Relaxed structures: Cu4TiTe4

A uniaxial stress strained Cu4TiTe4 along [110]. Positive strain is tensile. Indices refer to the conventional cell of the ordered crystal (I-42m). The atoms and the rest of the lattice relaxed, so that the only stress is the imposed one.

Cu4TiTe4 (I-42m), -0.75% uniaxial strain along [110], relaxed in r2SCAN (our DFT code):
{"group": "Fmm2", "cell": {"a": 8.36, "b": 8.425, "c": 12.101}, "sites": [["Cu", "4a", 0, 0, 0.2366], ["Cu", "4a", 0, 0, 0.7642], ["Cu", "8b", 0.25, 0.25, 0.0004], ["Te", "8c", 0, 0.2424, 0.3743], ["Te", "8d", 0.2416, 0, 0.6252], ["Ti", "4a", 0, 0, 0.9995]]}

Cu4TiTe4 (I-42m), -0.75% uniaxial strain along [110], relaxed in PBEsol (our DFT code):
{"group": "Fmm2", "cell": {"a": 8.248, "b": 8.314, "c": 11.991}, "sites": [["Cu", "4a", 0, 0, 0.2357], ["Cu", "4a", 0, 0, 0.7652], ["Cu", "8b", 0.25, 0.25, 0.0004], ["Te", "8c", 0, 0.2398, 0.3737], ["Te", "8d", 0.239, 0, 0.6258], ["Ti", "4a", 0, 0, 0.9995]]}

Cu4TiTe4 (I-42m), -0.75% uniaxial strain along [110], relaxed in LDA (CP2K):
{"group": "Fmm2", "cell": {"a": 8.234, "b": 8.299, "c": 11.929}, "sites": [["Cu", "4a", 0, 0, 0.2366], ["Cu", "4a", 0, 0, 0.7643], ["Cu", "8b", 0.25, 0.25, 0.0004], ["Te", "8c", 0, 0.2401, 0.3736], ["Te", "8d", 0.2394, 0, 0.6258], ["Ti", "4a", 0, 0, 0.9995]]}

Cu4TiTe4 (I-42m), +0.75% uniaxial strain along [110], relaxed in r2SCAN (our DFT code):
{"group": "Fmm2", "cell": {"a": 8.42, "b": 8.486, "c": 12.016}, "sites": [["Cu", "4a", 0, 0, 0.2372], ["Cu", "4a", 0, 0, 0.7636], ["Cu", "8b", 0.25, 0.25, 0.0004], ["Te", "8c", 0, 0.2433, 0.3742], ["Te", "8d", 0.2425, 0, 0.6252], ["Ti", "4a", 0, 0, 0.9995]]}

Cu4TiTe4 (I-42m), +0.75% uniaxial strain along [110], relaxed in PBEsol (our DFT code):
{"group": "Fmm2", "cell": {"a": 8.307, "b": 8.373, "c": 11.905}, "sites": [["Cu", "4a", 0, 0, 0.2364], ["Cu", "4a", 0, 0, 0.7645], ["Cu", "8b", 0.25, 0.25, 0.0004], ["Te", "8c", 0, 0.2406, 0.3737], ["Te", "8d", 0.2398, 0, 0.6258], ["Ti", "4a", 0, 0, 0.9995]]}

Cu4TiTe4 (I-42m), +0.75% uniaxial strain along [110], relaxed in LDA (CP2K):
{"group": "Fmm2", "cell": {"a": 8.293, "b": 8.358, "c": 11.84}, "sites": [["Cu", "4a", 0, 0, 0.2372], ["Cu", "4a", 0, 0, 0.7637], ["Cu", "8b", 0.25, 0.25, 0.0004], ["Te", "8c", 0, 0.2409, 0.3736], ["Te", "8d", 0.2402, 0, 0.6258], ["Ti", "4a", 0, 0, 0.9995]]}

Cu4TiTe4 (I-42m), +1.5% uniaxial strain along [110], relaxed in r2SCAN (our DFT code):
{"group": "Fmm2", "cell": {"a": 8.419, "b": 8.549, "c": 11.975}, "sites": [["Cu", "4a", 0, 0, 0.2379], ["Cu", "4a", 0, 0, 0.7637], ["Cu", "8b", 0.25, 0.25, 0.0007], ["Te", "8c", 0, 0.2441, 0.374], ["Te", "8d", 0.2425, 0, 0.625], ["Ti", "4a", 0, 0, 0.9991]]}

Cu4TiTe4 (I-42m), +1.5% uniaxial strain along [110], relaxed in PBEsol (our DFT code):
{"group": "Fmm2", "cell": {"a": 8.305, "b": 8.435, "c": 11.863}, "sites": [["Cu", "4a", 0, 0, 0.2371], ["Cu", "4a", 0, 0, 0.7645], ["Cu", "8b", 0.25, 0.25, 0.0008], ["Te", "8c", 0, 0.2415, 0.3734], ["Te", "8d", 0.2399, 0, 0.6255], ["Ti", "4a", 0, 0, 0.9991]]}

Cu4TiTe4 (I-42m), +1.5% uniaxial strain along [110], relaxed in LDA (CP2K):
{"group": "Fmm2", "cell": {"a": 8.291, "b": 8.42, "c": 11.796}, "sites": [["Cu", "4a", 0, 0, 0.2379], ["Cu", "4a", 0, 0, 0.7638], ["Cu", "8b", 0.25, 0.25, 0.0008], ["Te", "8c", 0, 0.2417, 0.3733], ["Te", "8d", 0.2403, 0, 0.6255], ["Ti", "4a", 0, 0, 0.999]]}

Cu4TiTe4 (I-42m), +1.5% uniaxial strain along [110], other dimensions held, relaxed in r2SCAN (our DFT code):
{"group": "Fmm2", "cell": {"a": 8.423, "b": 8.549, "c": 12.059}, "sites": [["Cu", "4a", 0, 0, 0.2374], ["Cu", "4a", 0, 0, 0.7641], ["Cu", "8b", 0.25, 0.25, 0.0007], ["Te", "8c", 0, 0.2443, 0.3743], ["Te", "8d", 0.2427, 0, 0.6248], ["Ti", "4a", 0, 0, 0.9991]]}

Cu4TiTe4 (I-42m), +1.5% uniaxial strain along [110], other dimensions held, relaxed in PBEsol (our DFT code):
{"group": "Fmm2", "cell": {"a": 8.31, "b": 8.435, "c": 11.948}, "sites": [["Cu", "4a", 0, 0, 0.2367], ["Cu", "4a", 0, 0, 0.7648], ["Cu", "8b", 0.25, 0.25, 0.0007], ["Te", "8c", 0, 0.2416, 0.3736], ["Te", "8d", 0.2401, 0, 0.6253], ["Ti", "4a", 0, 0, 0.9991]]}

Cu4TiTe4 (I-42m), +1.5% uniaxial strain along [110], other dimensions held, relaxed in LDA (CP2K):
{"group": "Fmm2", "cell": {"a": 8.296, "b": 8.42, "c": 11.883}, "sites": [["Cu", "4a", 0, 0, 0.2376], ["Cu", "4a", 0, 0, 0.764], ["Cu", "8b", 0.25, 0.25, 0.0007], ["Te", "8c", 0, 0.2419, 0.3735], ["Te", "8d", 0.2405, 0, 0.6254], ["Ti", "4a", 0, 0, 0.999]]}
